Relaxed surfaces of GaLu5Te4 (C2/m)

Miller indices refer to the conventional cell with roughly a = 14.1 Å, b = 4.2 Å, c = 10.4 Å, beta = 119.5°. A slab's termination, or an adsorbate's site, needn't be the most stable one. Unless it was free, the lattice is the bulk crystal's, which may come from another functional.

A (31-2) slab (3 Ga, 15 Lu and 12 Te atoms), relaxed in RPBE:
30
Lattice="9.6762 0 0 0.0597 9.6326 0 0 0 21.7583" pbc="T T F"
Ga 9.662 0.029 7.567
Te 5.697 1.917 7.635
Te 1.958 3.997 7.647
Te 4.019 7.732 7.682
Te 7.771 5.735 7.777
Lu 2.594 0.92 7.947
Lu 0.938 7.048 7.959
Lu 7.102 8.777 7.975
Lu 8.765 2.704 8.142
Lu 4.886 4.829 8.058
Lu 9.651 0.203 10.617
Te 3.079 0.982 10.834
Lu 6.11 1.976 10.874
Ga 8.731 2.855 10.879
Lu 1.675 3.735 10.884
Te 4.706 4.729 10.924
Te 1.014 6.785 10.873
Lu 3.922 7.672 10.879
Te 6.83 8.559 10.885
Lu 7.811 5.508 11.141
Lu 8.696 3.007 13.616
Lu 2.899 0.882 13.7
Lu 5.191 4.791 13.811
Lu 0.743 6.566 13.783
Lu 6.907 8.296 13.799
Te 0.074 9.609 13.981
Te 5.827 1.713 14.111
Te 2.088 3.794 14.124
Te 3.826 7.612 14.077
Ga 7.8 5.682 14.191

A (31-2) slab with N added as an adsorbate (3 Ga, 15 Lu, 1 N and 12 Te atoms), relaxed in RPBE with the first 19 atoms held:
31
Lattice="0.0597 9.6326 0 -9.6762 0 0 0 0 21.7583" pbc="T T F"
Ga -0.014 0.029 6.317
Te -3.979 1.917 6.385
Te -7.718 3.997 6.397
Te -5.657 7.732 6.432
Te -1.905 5.735 6.527
Lu -7.082 0.92 6.697
Lu -8.739 7.048 6.709
Lu -2.575 8.777 6.725
Lu -4.791 4.829 6.808
Lu -0.911 2.704 6.892
Lu -0.026 0.203 9.367
Te -6.597 0.982 9.584
Lu -3.567 1.976 9.624
Ga -0.946 2.855 9.629
Lu -8.001 3.735 9.634
Te -8.662 6.785 9.623
Lu -5.754 7.672 9.629
Te -2.846 8.559 9.635
Te -4.971 4.729 9.674
Lu -1.851 5.51 9.837
Lu -6.822 0.989 12.448
Lu -0.926 2.873 12.361
Lu -8.791 6.611 12.507
Lu -4.368 4.906 12.742
Te -5.971 7.75 12.725
Lu -2.795 8.121 12.733
Te -9.613 9.582 12.732
Te -3.848 1.725 12.832
Te -7.565 3.846 12.876
Ga -1.605 5.532 12.995
N -3.261 6.356 13.715

A (31-2) slab with N added as an adsorbate (3 Ga, 15 Lu, 1 N and 12 Te atoms), relaxed in RPBE with the first 19 atoms held:
31
Lattice="0.0597 9.6326 0 -9.6762 0 0 0 0 21.7583" pbc="T T F"
Ga -0.014 0.029 6.317
Te -3.979 1.917 6.385
Te -7.718 3.997 6.397
Te -5.657 7.732 6.432
Te -1.905 5.735 6.527
Lu -7.082 0.92 6.697
Lu -8.739 7.048 6.709
Lu -2.575 8.777 6.725
Lu -4.791 4.829 6.808
Lu -0.911 2.704 6.892
Lu -0.026 0.203 9.367
Te -6.597 0.982 9.584
Lu -3.567 1.976 9.624
Ga -0.946 2.855 9.629
Lu -8.001 3.735 9.634
Te -8.662 6.785 9.623
Lu -5.754 7.672 9.629
Te -2.846 8.559 9.635
Te -4.971 4.729 9.674
Lu -1.82 5.543 9.795
N -8.231 3.635 11.812
Lu -0.743 3.064 12.312
Lu -2.527 8.451 12.58
Te -9.445 0.171 12.708
Te -3.79 1.788 12.7
Lu -6.989 2.128 12.658
Lu -8.093 5.607 12.667
Te -5.603 7.685 12.662
Lu -4.111 4.959 12.771
Ga -1.439 5.828 12.824
Te -6.389 4.183 14.722
